Relaxed point defects in LiInSiO4 (Pnma)

Each is one defect in a periodic cell, named by the atoms that it adds and removes. Nearby atoms may have rearranged, and its site needn't be the most stable one. Unless it was free, the lattice is the bulk crystal's, which may come from another functional.

O in place of one Si atom (In16Li16O65Si15, charge -1, atomic moments summing to 0.9 μB), loosely relaxed in r2SCAN:
112
Lattice="0 -6.073 -9.6924 0 6.073 -9.6924 10.4929 -6.073 0" pbc="T T T"
O 1.609 -0.235 -18.123
Si 0.877 -1.505 -17.347
Li 5.196 -3.009 -16.963
Si 9.569 -4.561 -16.578
O 3.459 -0.012 -15.957
O 8.77 -5.826 -15.851
O 8.777 -3.293 -15.851
O 0.552 1.517 -15.925
O 6.269 -1.513 -15.757
O 3.53 -3.296 -15.662
O 0.898 -1.547 -15.742
O 5.814 -4.559 -15.561
Si 4.318 -4.55 -14.931
In 2.907 -1.452 -14.716
Li 0.031 -3.013 -14.57
Li 0.015 -0.01 -14.575
In 7.595 -4.559 -14.428
Si 6.163 -1.514 -14.153
O 4.685 -1.552 -13.501
O 6.961 -6.331 -13.425
O 6.961 -2.791 -13.428
O 4.242 -4.559 -13.323
O 9.471 -4.561 -13.335
O 1.728 -2.769 -13.252
O 1.697 -0.227 -13.242
O 9.931 -7.598 -13.132
Si 0.939 -1.512 -12.514
In 2.367 1.52 -12.274
In 2.368 -4.548 -12.25
Li 5.24 -3.05 -12.151
Li 5.234 -6.067 -12.138
Li 5.307 -0.086 -12.081
In 8.159 -7.586 -11.999
In 8.162 -1.539 -12.006
Si 9.583 -4.561 -11.733
O 0.595 -4.556 -11.098
O 0.588 1.517 -11.113
O 8.798 -9.369 -10.998
O 8.806 -5.828 -10.988
O 8.801 -3.296 -10.99
O 6.286 -7.593 -10.916
O 1.021 -1.516 -10.907
O 6.288 -1.525 -10.919
O 3.554 0.248 -10.854
O 1.022 4.535 -10.914
O 3.551 -5.825 -10.824
O 5.833 -4.561 -10.759
O 3.559 -3.286 -10.828
O 3.536 2.783 -10.827
O 5.825 1.52 -10.69
Si 4.345 -4.558 -10.093
Si 4.316 1.515 -10.088
In 2.867 -7.57 -9.782
In 2.872 -1.543 -9.799
Li 0.01 -6.06 -9.671
Li 10.482 -6.1 -9.687
Li 0.033 -3.075 -9.663
Li 10.481 -3.03 -9.688
In 7.584 -4.561 -9.582
In 7.608 1.514 -9.565
Si 6.171 -7.595 -9.31
Si 6.172 -1.521 -9.316
O 4.671 -7.637 -8.711
O 4.67 -1.483 -8.716
O 6.955 -8.861 -8.575
O 6.941 -6.325 -8.575
O 6.93 -2.796 -8.575
O 6.952 -0.258 -8.573
O 9.473 -10.635 -8.492
O 4.298 -4.551 -8.501
O 9.456 -4.563 -8.487
O 4.202 1.505 -8.485
O 1.657 -2.828 -8.394
O 1.699 -0.273 -8.378
O 1.682 3.295 -8.381
O 9.898 -7.588 -8.302
O 9.873 -1.549 -8.306
Si 0.901 -1.55 -7.652
In 2.334 1.522 -7.382
Li 5.08 -3.024 -7.3
Li 5.192 -0.025 -7.278
In 8.128 -7.598 -7.153
Li 5.04 -6.129 -7.197
In 2.454 -4.615 -7.237
In 8.12 -1.528 -7.142
Si 9.542 -4.561 -6.882
O 3.459 -2.994 -6.309
O 0.544 1.508 -6.254
O 8.748 -5.819 -6.142
O 8.748 -3.305 -6.138
O 6.251 -1.557 -6.052
O 0.93 -1.498 -6.045
O 3.535 0.261 -5.973
O 5.685 -4.674 -5.589
In 2.901 -1.528 -5.004
Li 0.01 -3.035 -4.885
Li 0.028 -0.026 -4.876
O 4.811 -3.938 -4.776
In 7.643 -4.565 -4.651
Si 6.157 -1.531 -4.446
O 4.672 -1.479 -3.794
O 6.985 -6.348 -3.704
O 6.969 -2.783 -3.699
O 4.422 -4.632 -3.572
O 9.518 -4.563 -3.636
O 1.727 -2.799 -3.568
O 1.716 -0.258 -3.556
O 9.938 -7.608 -3.449
Si 0.943 -1.531 -2.825
Li 5.301 -2.992 -2.341
Si 9.594 -4.56 -2.029
O 8.801 -5.827 -1.308

O in place of one Si atom (In16Li16O65Si15, charge -3, atomic moments summing to 0.8 μB), loosely relaxed in r2SCAN:
112
Lattice="0 -6.073 -9.6924 0 6.073 -9.6924 10.4929 -6.073 0" pbc="T T T"
Li 10.475 -6.059 -19.296
O 1.662 -0.23 -18.041
Si 0.893 -1.488 -17.288
Li 5.206 -3.014 -16.92
Si 9.541 -4.61 -16.567
O 8.712 -5.869 -15.871
O 0.518 1.457 -15.893
O 8.759 -3.324 -15.842
O 3.556 0.03 -15.797
O 6.265 -1.591 -15.746
O 0.936 -1.541 -15.682
O 3.516 -3.306 -15.616
O 5.792 -4.557 -15.504
Si 4.293 -4.564 -14.885
In 2.895 -1.472 -14.669
Li 0.001 2.998 -14.554
Li 10.477 -6.121 -14.529
Li 0.029 -3.023 -14.526
In 7.593 -4.584 -14.418
Si 6.152 -1.541 -14.146
O 4.671 -1.597 -13.495
O 6.936 -6.336 -13.38
O 6.957 -2.801 -13.399
O 4.218 -4.566 -13.278
O 9.455 -4.641 -13.318
O 1.696 -2.813 -13.21
O 1.667 -0.279 -13.199
O 9.905 -7.634 -13.066
O 4.261 1.504 -13.027
Si 0.918 -1.556 -12.461
In 2.334 -4.584 -12.214
Li 5.188 -0.005 -12.182
In 2.306 1.493 -12.218
Li 5.219 -6.096 -12.089
Li 5.172 -3.021 -12.121
In 8.11 -7.594 -11.965
In 8.088 -1.549 -11.949
Si 9.534 -4.611 -11.705
O 0.539 -4.587 -11.094
O 0.545 1.44 -11.092
O 8.761 -9.379 -10.983
O 8.806 -3.314 -11.027
O 6.141 -1.315 -11.028
O 6.239 -7.619 -10.906
O 8.751 -5.849 -10.932
O 1.018 -1.564 -10.857
O 0.98 4.547 -10.866
O 3.553 -5.845 -10.819
O 3.513 -3.311 -10.809
O 5.82 -4.517 -10.661
O 3.494 0.223 -10.714
O 5.754 1.589 -10.681
O 3.441 2.783 -10.736
Si 4.312 -4.565 -10.053
Si 4.266 1.524 -10.039
In 2.844 -7.554 -9.73
Li 10.469 -6.107 -9.655
In 2.882 -1.59 -9.711
Li 0.028 -3.097 -9.642
Li 10.408 -3 -9.642
In 7.57 1.539 -9.563
In 7.545 -4.502 -9.377
Si 6.183 -1.369 -9.414
Si 6.156 -7.628 -9.298
O 7.402 -2.381 -9.082
O 4.663 -7.631 -8.679
O 4.752 -1.672 -8.716
O 6.996 -6.409 -8.602
O 9.458 -10.639 -8.483
O 6.919 -8.895 -8.543
O 4.188 -4.609 -8.477
O 6.758 -0.081 -8.537
O 9.55 -4.523 -8.444
O 1.633 -2.855 -8.364
O 4.196 1.508 -8.428
O 9.89 -7.611 -8.289
O 1.703 -0.308 -8.319
O 1.675 3.297 -8.319
O 9.897 -1.485 -8.234
Si 0.883 -1.586 -7.617
O 6.776 -3.849 -7.412
In 2.345 1.504 -7.353
Li 5.119 -6.017 -7.163
Li 5.029 -3.087 -7.169
In 8.055 -1.658 -7.163
Li 5.25 -0.021 -7.209
In 8.126 -7.587 -7.133
In 2.491 -4.58 -7.091
Si 9.619 -4.546 -6.834
O 6.183 -4.608 -6.303
O 3.478 -3.037 -6.159
O 0.62 1.469 -6.19
O 8.847 -5.836 -6.141
O 8.955 -3.251 -6.039
O 0.876 -1.543 -6.01
O 6.232 -1.454 -6.033
O 3.516 0.246 -5.916
In 2.868 -1.58 -4.963
Li 10.472 -6.127 -4.848
In 7.584 -4.557 -4.76
Si 6.127 -1.519 -4.436
O 6.93 -6.324 -3.775
O 4.653 -1.482 -3.768
O 6.921 -2.799 -3.737
O 9.439 -4.589 -3.619
O 1.62 -2.822 -3.513
O 1.687 -0.285 -3.518
O 9.873 -7.577 -3.393
Si 0.88 -1.536 -2.779
Li 5.193 -3.051 -2.461
Si 9.532 -4.584 -2.022
O 8.744 -5.839 -1.272

O in place of one Si atom (In16Li16O65Si15, charge +1, atomic moments summing to 2.5 μB), loosely relaxed in r2SCAN:
112
Lattice="0 -6.073 -9.6924 0 6.073 -9.6924 10.4929 -6.073 0" pbc="T T T"
O 1.717 -0.281 -18.054
Si 0.908 -1.544 -17.33
Li 5.23 -3.039 -16.982
Si 9.581 -4.555 -16.576
O 3.434 -0.09 -16.063
O 0.584 1.517 -15.94
O 8.794 -5.825 -15.846
O 8.795 -3.286 -15.846
O 6.25 -1.469 -15.779
O 3.548 -3.299 -15.668
O 0.963 -1.567 -15.722
O 5.828 -4.556 -15.567
Si 4.338 -4.556 -14.932
Li 10.477 -6.084 -14.553
In 2.869 -1.585 -14.644
Li 0.019 -3.029 -14.541
In 7.601 -4.555 -14.431
Si 6.159 -1.491 -14.175
O 4.662 -1.453 -13.547
O 6.934 -6.343 -13.444
O 6.931 -2.769 -13.444
O 4.235 -4.555 -13.325
O 9.468 -4.555 -13.335
O 1.704 -2.779 -13.211
O 1.747 -0.233 -13.239
O 9.938 -7.561 -13.132
Si 0.934 -1.494 -12.492
In 2.367 -4.555 -12.214
In 2.309 1.518 -12.178
Li 5.263 -6.055 -12.13
Li 5.267 -3.062 -12.129
In 8.156 -7.579 -12.01
In 8.154 -1.531 -12.011
Li 5.343 -0.108 -12.002
Si 9.547 -4.555 -11.73
O 0.604 -4.555 -11.058
O 0.543 1.518 -11.08
O 8.808 -9.358 -11.005
O 8.774 -5.822 -10.994
O 8.773 -3.288 -10.994
O 6.284 -7.592 -10.928
O 1.02 -1.489 -10.888
O 6.282 -1.52 -10.928
O 3.563 0.257 -10.851
O 3.564 2.779 -10.852
O 1.02 4.525 -10.887
O 3.547 -5.826 -10.807
O 3.548 -3.284 -10.808
O 5.825 -4.556 -10.738
O 5.842 1.517 -10.697
Si 4.339 -4.556 -10.086
Si 4.341 1.518 -10.084
In 2.886 -7.602 -9.809
In 2.886 -1.509 -9.81
Li 10.477 -9.102 -9.678
Li 10.465 -6.071 -9.681
Li 10.466 -3.041 -9.681
Li 10.471 -0.016 -9.682
In 7.583 -4.556 -9.574
In 7.626 1.517 -9.565
Si 6.183 -7.598 -9.323
Si 6.182 -1.513 -9.323
O 4.679 -7.631 -8.719
O 4.678 -1.48 -8.718
O 6.969 -8.857 -8.582
O 6.93 -6.32 -8.576
O 6.929 -2.791 -8.576
O 6.969 -0.255 -8.583
O 9.504 -10.628 -8.491
O 4.262 -4.554 -8.481
O 9.448 -4.555 -8.481
O 4.218 1.519 -8.486
O 1.714 -2.761 -8.365
O 1.697 -0.241 -8.388
O 1.694 3.272 -8.388
O 9.913 -7.582 -8.286
O 9.913 -1.526 -8.288
Si 0.909 -1.496 -7.638
Li 5.125 -6.149 -7.367
In 2.355 -4.556 -7.398
Li 5.124 -2.964 -7.369
In 2.342 1.516 -7.385
Li 5.232 -0.001 -7.287
In 8.131 -7.592 -7.151
In 8.131 -1.519 -7.152
Si 9.54 -4.556 -6.877
O 3.438 -2.953 -6.365
O 0.545 1.515 -6.255
O 8.736 -5.809 -6.131
O 8.739 -3.3 -6.131
O 6.251 -1.569 -6.086
O 0.967 -1.475 -6.029
O 3.548 0.259 -5.975
O 5.578 -4.558 -5.591
Li 10.481 -9.104 -4.86
O 4.405 -4.567 -4.875
In 2.872 -1.454 -4.949
Li 0.022 -0.006 -4.847
In 7.689 -4.556 -4.621
Si 6.161 -1.546 -4.482
O 4.665 -1.582 -3.852
O 6.963 -6.314 -3.725
O 6.965 -2.797 -3.725
O 9.563 -4.556 -3.621
O 4.497 -4.554 -3.522
O 1.746 -2.805 -3.545
O 1.705 -0.259 -3.518
O 9.938 -7.623 -3.438
Si 0.933 -1.544 -2.798
Li 5.348 -2.932 -2.31
Si 9.613 -4.555 -2.011
O 8.808 -5.826 -1.312

O in place of one In atom (In15Li16O65Si16, charge +1, atomic moments summing to 1.7 μB), loosely relaxed in r2SCAN:
112
Lattice="0 -6.073 -9.6924 0 6.073 -9.6924 10.4929 -6.073 0" pbc="T T T"
O 1.531 -0.038 -17.873
Si 0.849 -1.538 -17.226
Li 5.268 -3.027 -16.947
Si 9.519 -4.604 -16.685
O 0.663 1.315 -16.117
O 8.825 -5.842 -15.868
O 8.947 -3.314 -15.862
O 6.314 -1.567 -15.78
O 3.558 -3.288 -15.645
O 0.961 -1.506 -15.646
O 3.618 0.172 -15.645
O 5.84 -4.555 -15.547
Si 4.343 -4.561 -14.909
In 2.9 -1.543 -14.608
Li 10.392 -6.198 -14.431
In 7.617 -4.569 -14.412
Si 6.201 -1.532 -14.178
O 4.71 -1.544 -13.537
O 6.978 -6.339 -13.434
O 9.518 -4.562 -13.366
O 6.997 -2.791 -13.44
O 4.253 -4.554 -13.304
O 1.712 -2.799 -13.21
O 1.682 -0.268 -13.227
O 9.916 -7.627 -13.11
Si 0.919 -1.539 -12.476
In 2.347 1.504 -12.251
In 2.379 -4.554 -12.21
Li 5.227 -0.013 -12.153
Li 5.267 -6.066 -12.147
Li 5.262 -3.041 -12.135
In 8.123 -7.598 -11.997
In 8.127 -1.517 -11.999
Si 9.586 -4.554 -11.748
O 0.568 -4.555 -11.119
O 0.581 1.536 -11.1
O 8.776 -9.37 -11.023
O 8.8 -5.821 -11.025
O 8.803 -3.283 -11.022
O 6.253 -7.617 -10.918
O 1.008 -1.524 -10.872
O 6.248 -1.508 -10.942
O 3.543 -5.818 -10.765
O 5.856 -4.572 -10.814
O 3.582 -3.289 -10.808
O 3.52 0.23 -10.811
O 3.537 2.76 -10.831
O 1.049 4.607 -10.838
O 5.796 1.492 -10.747
Si 4.391 -4.551 -10.095
Si 4.313 1.491 -10.091
In 2.971 -7.626 -9.861
In 2.896 -1.539 -9.797
Li 10.403 -0.001 -9.762
Li 0.064 -3.076 -9.719
Li 10.455 -3.024 -9.722
Li 0.004 -0.007 -9.701
In 7.599 -4.558 -9.603
In 7.566 1.521 -9.641
Si 6.185 -7.603 -9.312
Si 6.169 -1.507 -9.336
O 4.689 -7.593 -8.672
O 4.682 -1.493 -8.686
O 9.471 -10.658 -8.571
O 6.966 -8.876 -8.578
O 6.982 -6.335 -8.603
O 6.97 -2.774 -8.631
O 6.961 -0.241 -8.597
O 4.519 -4.548 -8.509
O 9.485 -4.537 -8.516
O 4.23 1.534 -8.483
O 1.658 -2.751 -8.431
O 1.712 -0.234 -8.354
O 9.925 -7.567 -8.285
O 9.915 -1.527 -8.267
O 1.803 3.474 -8.329
Si 0.923 -1.504 -7.626
Li 5.15 -6.006 -7.362
Li 4.987 -3.035 -7.39
In 2.391 1.538 -7.379
O 1.758 -4.994 -7.304
Li 5.24 -0.021 -7.263
In 8.153 -7.58 -7.168
In 8.076 -1.559 -7.167
Si 9.578 -4.545 -6.911
O 0.591 1.592 -6.302
O 8.828 -5.822 -6.161
O 8.776 -3.292 -6.166
O 6.248 -1.502 -6.076
O 3.611 -3.231 -5.95
O 0.993 -1.533 -6.019
O 3.555 0.253 -5.958
O 5.802 -4.617 -5.856
Si 4.276 -4.545 -5.268
In 2.901 -1.529 -4.953
Li 10.416 -8.96 -4.75
Li 10.476 -3.075 -4.8
Li 0 0.028 -4.815
In 7.6 -4.558 -4.745
Si 6.163 -1.522 -4.471
O 6.968 -6.33 -3.754
O 4.682 -1.49 -3.813
O 4.192 -4.577 -3.651
O 9.489 -4.557 -3.674
O 6.937 -2.801 -3.747
O 1.697 -2.768 -3.506
O 1.727 -0.239 -3.521
O 9.939 -7.559 -3.389
Si 0.946 -1.489 -2.765
Li 5.235 -3.066 -2.459
Si 9.571 -4.552 -2.068
O 8.79 -5.822 -1.327

O in place of one In atom (In15Li16O65Si16, charge -1), loosely relaxed in r2SCAN:
112
Lattice="0 -6.073 -9.6924 0 6.073 -9.6924 10.4929 -6.073 0" pbc="T T T"
O 1.691 -0.252 -17.925
Si 0.865 -1.565 -17.236
Li 5.265 -3.016 -16.938
Si 9.541 -4.612 -16.687
O 0.677 1.214 -16.239
O 8.97 -3.318 -15.855
O 8.821 -5.831 -15.848
O 6.33 -1.587 -15.755
O 3.555 -3.288 -15.648
O 0.957 -1.581 -15.649
O 3.645 0.14 -15.609
O 5.844 -4.543 -15.54
Si 4.341 -4.556 -14.914
In 2.924 -1.496 -14.633
Li 10.435 -6.21 -14.471
In 7.63 -4.564 -14.411
Si 6.202 -1.541 -14.155
O 4.724 -1.596 -13.496
O 6.984 -6.322 -13.416
O 9.524 -4.555 -13.353
O 7.03 -2.792 -13.428
O 4.252 -4.556 -13.313
O 1.727 -2.79 -13.211
O 1.669 -0.254 -13.234
O 9.917 -7.624 -13.119
Si 0.924 -1.533 -12.486
In 2.362 1.51 -12.259
In 2.399 -4.541 -12.193
Li 5.212 -0.01 -12.154
Li 5.259 -6.053 -12.138
Li 5.257 -3.047 -12.128
In 8.132 -7.589 -11.986
In 8.135 -1.512 -11.987
Si 9.594 -4.546 -11.735
O 0.572 -4.551 -11.114
O 0.591 1.544 -11.099
O 8.773 -9.365 -11.014
O 8.807 -5.813 -11.014
O 8.813 -3.276 -11.009
O 6.263 -7.621 -10.902
O 5.874 -4.562 -10.873
O 1.002 -1.511 -10.888
O 6.262 -1.489 -10.923
O 1.043 4.612 -10.851
O 3.574 -5.815 -10.781
O 3.601 -3.288 -10.809
O 3.514 0.233 -10.791
O 3.522 2.779 -10.802
O 5.787 1.507 -10.736
Si 4.428 -4.547 -10.079
Si 4.301 1.503 -10.077
In 2.946 -7.579 -9.809
In 2.879 -1.558 -9.757
Li 10.491 -6.07 -9.677
Li 0.133 -3.054 -9.653
Li 10.467 -3.033 -9.692
In 7.556 -4.557 -9.591
In 7.561 1.526 -9.631
Si 6.187 -7.608 -9.296
Si 6.173 -1.497 -9.316
O 4.693 -7.616 -8.659
O 4.691 -1.481 -8.671
O 9.438 -10.654 -8.572
O 6.957 -8.887 -8.558
O 7.009 -6.357 -8.605
O 7.009 -2.745 -8.631
O 6.954 -0.224 -8.577
O 4.589 -4.562 -8.525
O 9.452 -4.523 -8.494
O 4.236 1.534 -8.47
O 1.705 -2.662 -8.414
O 1.655 -0.147 -8.37
O 1.725 3.369 -8.362
O 9.906 -7.551 -8.272
O 9.904 -1.504 -8.237
O 1.584 -4.898 -7.651
Si 0.928 -1.474 -7.65
In 2.375 1.537 -7.365
Li 5.06 -5.987 -7.331
Li 4.954 -3.112 -7.347
Li 5.237 -0.028 -7.257
In 8.161 -7.579 -7.155
In 8.083 -1.551 -7.147
Si 9.56 -4.542 -6.89
O 0.568 1.57 -6.269
O 8.806 -5.814 -6.14
O 8.777 -3.281 -6.142
O 6.261 -1.459 -6.054
O 0.977 -1.469 -6.027
O 3.563 0.251 -5.96
O 3.592 -3.24 -5.908
O 5.815 -4.552 -5.846
Si 4.272 -4.573 -5.279
In 2.901 -1.559 -4.986
Li 10.43 -8.93 -4.775
Li 10.482 -3.073 -4.813
Li 0.02 0.032 -4.847
In 7.561 -4.553 -4.745
Si 6.163 -1.506 -4.452
O 4.683 -1.468 -3.794
O 6.96 -6.333 -3.728
O 9.469 -4.548 -3.659
O 6.943 -2.777 -3.724
O 4.21 -4.579 -3.632
O 1.684 -2.766 -3.508
O 1.738 -0.23 -3.521
O 9.941 -7.544 -3.396
Si 0.951 -1.478 -2.773
Li 5.213 -3.065 -2.473
Si 9.572 -4.544 -2.055
O 8.793 -5.816 -1.316
Li 10.472 -6.063 -0.036

O in place of one In atom (In15Li16O65Si16, charge -3), loosely relaxed in r2SCAN:
112
Lattice="0 -6.073 -9.6924 0 6.073 -9.6924 10.4929 -6.073 0" pbc="T T T"
In 7.647 -4.505 -19.234
O 1.767 -0.136 -17.369
Si 0.901 -1.529 -17.19
Li 5.245 -2.995 -16.948
Si 9.583 -4.55 -16.513
O 8.67 -3.292 -15.875
O 8.744 -5.833 -15.812
O 0.466 1.587 -15.758
O 3.528 -3.265 -15.671
O 6.251 -1.543 -15.746
O 5.802 -4.539 -15.564
O 0.933 -1.695 -15.598
O 3.728 0.151 -15.558
Si 4.306 -4.537 -14.945
In 2.893 -1.469 -14.656
Li 10.475 -9.118 -14.495
Li 0.054 0.126 -14.528
In 7.592 -4.54 -14.426
Si 6.149 -1.51 -14.147
O 4.678 -1.564 -13.469
O 6.947 -6.299 -13.401
O 6.96 -2.769 -13.414
O 4.229 -4.522 -13.345
O 9.429 -4.548 -13.29
O 1.668 -0.219 -13.266
O 1.734 -2.764 -13.193
O 9.914 -7.612 -13.086
Si 0.93 -1.494 -12.49
In 2.359 1.522 -12.258
Li 5.268 -6.031 -12.169
In 2.389 -4.554 -12.226
Li 5.247 -3.017 -12.147
Li 5.223 0.023 -12.125
In 8.133 -7.568 -11.976
In 8.137 -1.514 -12.015
Si 9.564 -4.536 -11.695
O 8.684 -9.393 -11.051
O 0.583 -4.526 -11.146
O 0.577 1.543 -11.096
O 8.789 -5.805 -10.958
O 8.8 -3.254 -10.97
O 0.959 4.471 -10.95
O 6.252 -7.587 -10.915
O 3.693 -5.825 -10.922
O 5.909 -4.496 -10.909
O 6.272 -1.463 -10.917
O 1.062 -1.393 -10.91
O 3.58 -3.295 -10.813
O 3.547 0.263 -10.797
O 3.53 2.806 -10.809
O 5.824 1.538 -10.681
Si 4.451 -4.55 -10.136
Si 4.321 1.538 -10.072
In 2.878 -7.517 -9.866
In 2.861 -1.546 -9.764
Li 10.341 -0.23 -9.752
Li 10.473 -6.167 -9.698
Li 0.033 3.035 -9.677
In 7.537 -4.531 -9.56
Si 6.152 -7.582 -9.309
Si 6.181 -1.465 -9.311
Li 0.877 -4.13 -9.152
O 1.654 -5.916 -9.137
O 4.649 -7.583 -8.702
O 4.691 -1.467 -8.684
O 6.905 -8.856 -8.562
O 6.98 -6.34 -8.605
O 4.631 -4.566 -8.581
O 7.015 -2.708 -8.61
O 6.951 -0.194 -8.571
O 9.431 -4.497 -8.481
O 4.22 1.554 -8.466
O 9.498 -10.689 -8.44
O 1.748 -2.683 -8.372
O 1.668 -0.168 -8.389
O 1.722 3.389 -8.368
O 9.887 -7.474 -8.213
O 9.95 -1.499 -8.238
Si 0.915 -1.498 -7.662
Li 4.984 -5.993 -7.362
Li 4.976 -3.106 -7.373
In 2.335 1.551 -7.398
Li 5.243 -0.002 -7.255
In 8.117 -7.57 -7.142
In 8.12 -1.492 -7.131
Si 9.541 -4.53 -6.88
O 0.549 1.538 -6.267
O 8.762 -5.788 -6.131
O 8.777 -3.256 -6.134
O 6.255 -1.441 -6.059
O 0.989 -1.429 -6.039
O 3.526 0.271 -5.977
O 3.653 -3.218 -5.927
O 5.853 -4.506 -5.84
Si 4.313 -4.54 -5.264
In 2.886 -1.563 -5.029
Li 10.487 -6.089 -4.906
Li 0.082 -3.034 -4.934
In 7.573 -4.528 -4.721
Si 6.148 -1.483 -4.46
O 4.661 -1.448 -3.82
O 6.931 -6.313 -3.719
O 6.931 -2.747 -3.723
O 9.462 -4.551 -3.646
O 4.237 -4.524 -3.617
O 1.677 -2.796 -3.579
O 9.9 -7.561 -3.488
O 1.717 -0.256 -3.537
Si 0.902 -1.529 -2.857
Li 5.222 -3.027 -2.457
Si 9.57 -4.527 -2.036
O 8.821 -5.832 -1.302

O in place of one In atom (In15Li16O65Si16, charge +2, atomic moments summing to 2.6 μB), loosely relaxed in r2SCAN:
112
Lattice="0 -6.073 -9.6924 0 6.073 -9.6924 10.4929 -6.073 0" pbc="T T T"
O 1.526 -0.027 -17.868
Si 0.844 -1.538 -17.222
Li 5.264 -3.034 -16.952
Si 9.497 -4.605 -16.684
O 0.656 1.307 -16.128
O 8.816 -5.846 -15.867
O 8.943 -3.308 -15.868
O 6.307 -1.547 -15.789
O 3.635 0.182 -15.66
O 3.555 -3.288 -15.633
O 0.963 -1.499 -15.643
O 5.838 -4.553 -15.539
Si 4.343 -4.56 -14.898
In 2.898 -1.538 -14.609
Li 10.379 -6.206 -14.423
In 7.618 -4.57 -14.416
Si 6.203 -1.525 -14.185
O 4.708 -1.535 -13.546
O 6.968 -6.343 -13.438
O 9.513 -4.562 -13.37
O 6.993 -2.787 -13.447
O 4.248 -4.558 -13.287
O 1.715 -2.792 -13.208
O 1.689 -0.27 -13.224
O 9.919 -7.623 -13.1
Si 0.921 -1.535 -12.469
In 2.345 1.505 -12.258
Li 5.264 -6.093 -12.156
In 2.345 -4.555 -12.227
Li 5.245 -3.006 -12.151
Li 5.237 -0.008 -12.153
In 8.121 -7.601 -11.997
In 8.124 -1.517 -12.002
Si 9.586 -4.555 -11.754
O 0.562 -4.558 -11.113
O 0.58 1.532 -11.104
O 8.773 -9.37 -11.023
O 8.795 -5.818 -11.026
O 8.799 -3.288 -11.021
O 6.243 -7.604 -10.93
O 1.013 -1.524 -10.862
O 6.242 -1.526 -10.944
O 5.843 -4.576 -10.755
O 3.55 -3.28 -10.794
O 3.528 0.234 -10.821
O 3.542 2.758 -10.84
O 1.046 4.598 -10.84
O 3.507 -5.815 -10.741
O 5.802 1.494 -10.743
Si 4.348 -4.545 -10.141
Si 4.318 1.493 -10.094
In 2.957 -7.652 -9.855
In 2.894 -1.5 -9.791
Li 10.402 -0.007 -9.77
Li 0.04 -3.075 -9.731
Li 10.464 -3.02 -9.73
Li 0.011 0 -9.711
In 7.643 -4.561 -9.586
In 7.569 1.518 -9.638
Si 6.182 -7.596 -9.324
Si 6.166 -1.517 -9.339
O 4.685 -7.579 -8.683
O 4.679 -1.506 -8.686
O 9.469 -10.662 -8.57
O 6.966 -8.864 -8.59
O 6.969 -6.322 -8.605
O 6.946 -2.799 -8.62
O 6.966 -0.259 -8.604
O 4.581 -4.533 -8.515
O 9.509 -4.537 -8.514
O 4.225 1.534 -8.487
O 1.66 -2.751 -8.431
O 9.929 -7.564 -8.286
O 9.911 -1.532 -8.264
O 1.719 -0.231 -8.346
O 1.806 3.481 -8.32
Si 0.919 -1.492 -7.622
In 2.395 1.543 -7.37
Li 5.187 -6.083 -7.322
O 1.729 -4.979 -7.315
Li 5.098 -2.984 -7.325
Li 5.24 -0.01 -7.264
In 8.153 -7.584 -7.172
In 8.083 -1.559 -7.167
Si 9.587 -4.547 -6.907
O 0.598 1.585 -6.295
O 8.83 -5.827 -6.169
O 8.778 -3.296 -6.17
O 6.248 -1.513 -6.085
O 3.629 -3.236 -5.972
O 0.998 -1.545 -6.021
O 5.81 -4.59 -5.861
O 3.552 0.255 -5.947
Si 4.291 -4.55 -5.262
In 2.888 -1.522 -4.955
Li 10.487 -6.048 -4.806
Li 10.477 -3.073 -4.792
Li 10.397 -8.964 -4.743
In 7.619 -4.563 -4.742
Si 6.168 -1.532 -4.479
O 6.968 -6.325 -3.758
O 6.943 -2.806 -3.754
O 4.678 -1.515 -3.833
O 4.194 -4.567 -3.655
O 9.501 -4.558 -3.673
O 1.701 -2.769 -3.513
O 1.724 -0.246 -3.522
O 9.937 -7.566 -3.389
Si 0.942 -1.498 -2.766
Li 5.243 -3.072 -2.463
Si 9.567 -4.554 -2.066
O 8.782 -5.824 -1.331
